Relaxed structures from a DFT study of BH2 adsorbed on Ru(10-11)

They can include metastable forms and reference structures, such as a clean host or a free molecule. Learned potentials proposed many of the starting structures, and made any amorphous part.

A slab (BH2Ru56), relaxed in rev-vdW-DF2 with the first 28 atoms held:
59
Lattice="9.7555 0 0 -4.8777 9.4871 0 0 0 22.5" pbc="T T F"
Ru 3.493 0 6
Ru 8.371 1.355 6
Ru 3.493 2.711 6
Ru -1.385 4.066 6
Ru 3.493 5.421 6
Ru -1.385 6.777 6
Ru 3.493 8.132 6
Ru 0.866 0 6.343
Ru 5.743 1.355 6.343
Ru 0.866 2.711 6.343
Ru 5.744 4.066 6.343
Ru 0.866 5.421 6.343
Ru 5.744 6.777 6.343
Ru 0.866 8.132 6.343
Ru 7.241 0 8.058
Ru 2.363 1.355 8.058
Ru 7.241 2.711 8.058
Ru 2.363 4.066 8.058
Ru -2.515 5.421 8.058
Ru 2.363 6.777 8.058
Ru -2.515 8.132 8.058
Ru 4.614 0 8.401
Ru -0.264 1.355 8.401
Ru 4.614 2.711 8.401
Ru -0.264 4.066 8.401
Ru 4.614 5.421 8.401
Ru -0.264 6.777 8.401
Ru 4.614 8.132 8.401
Ru 6.103 1.365 10.149
Ru 1.224 2.722 10.135
Ru 1.228 5.431 10.141
Ru 6.109 6.79 10.13
Ru 1.217 0.008 10.152
Ru 6.115 4.074 10.163
Ru 1.214 8.138 10.162
Ru 3.472 1.371 10.491
Ru 8.357 2.709 10.478
Ru 3.472 4.069 10.484
Ru -1.394 5.43 10.479
Ru 3.471 6.772 10.494
Ru -1.402 8.15 10.477
Ru 3.467 9.485 10.484
Ru 0.118 1.355 12.139
Ru 0.129 4.069 12.134
Ru 0.113 6.78 12.144
Ru 5.005 8.145 12.136
Ru 0.134 9.483 12.144
Ru 5.032 2.723 12.208
Ru 5.063 5.425 12.172
Ru 7.234 1.351 12.432
Ru 7.284 4.072 12.44
Ru -2.531 6.795 12.422
Ru 2.34 8.147 12.429
Ru -2.543 9.476 12.426
Ru 2.317 2.648 12.468
Ru 2.354 5.463 12.492
B 3.732 4.116 13.313
H 3.913 2.864 13.77
H 3.182 4.943 14.153

A slab (BH2Ru56), relaxed in rev-vdW-DF2 with the first 28 atoms held:
59
Lattice="9.7555 0 0 -4.8777 9.4871 0 0 0 22.5" pbc="T T F"
Ru 3.493 0 6
Ru 8.371 1.355 6
Ru 3.493 2.711 6
Ru -1.385 4.066 6
Ru 3.493 5.421 6
Ru -1.385 6.777 6
Ru 3.493 8.132 6
Ru 0.866 0 6.343
Ru 5.743 1.355 6.343
Ru 0.866 2.711 6.343
Ru 5.744 4.066 6.343
Ru 0.866 5.421 6.343
Ru 5.744 6.777 6.343
Ru 0.866 8.132 6.343
Ru 7.241 0 8.058
Ru 2.363 1.355 8.058
Ru 7.241 2.711 8.058
Ru 2.363 4.066 8.058
Ru -2.515 5.421 8.058
Ru 2.363 6.777 8.058
Ru -2.515 8.132 8.058
Ru 4.614 0 8.401
Ru -0.264 1.355 8.401
Ru 4.614 2.711 8.401
Ru -0.264 4.066 8.401
Ru 4.614 5.421 8.401
Ru -0.264 6.777 8.401
Ru 4.614 8.132 8.401
Ru 6.11 4.066 10.131
Ru 1.227 5.421 10.14
Ru 1.215 8.132 10.129
Ru 1.219 0.002 10.158
Ru 6.089 1.362 10.151
Ru 1.216 2.722 10.163
Ru 6.111 6.783 10.162
Ru 3.462 1.366 10.49
Ru 8.352 2.7 10.481
Ru 3.471 4.075 10.492
Ru -1.393 5.428 10.484
Ru 3.469 6.782 10.477
Ru -1.406 8.142 10.481
Ru 3.475 9.476 10.496
Ru 4.986 0.012 12.142
Ru 0.133 1.376 12.147
Ru 5.008 2.709 12.14
Ru 0.119 4.076 12.146
Ru 0.127 6.782 12.139
Ru 5.061 5.407 12.151
Ru 5.012 8.124 12.232
Ru 2.357 0.021 12.44
Ru 7.213 1.364 12.421
Ru 2.341 2.714 12.433
Ru 7.228 4.056 12.421
Ru -2.47 6.779 12.437
Ru 2.301 8.196 12.428
Ru 2.367 5.411 12.501
B 3.749 6.797 13.325
H 4.637 7.621 13.929
H 3.142 5.995 14.159
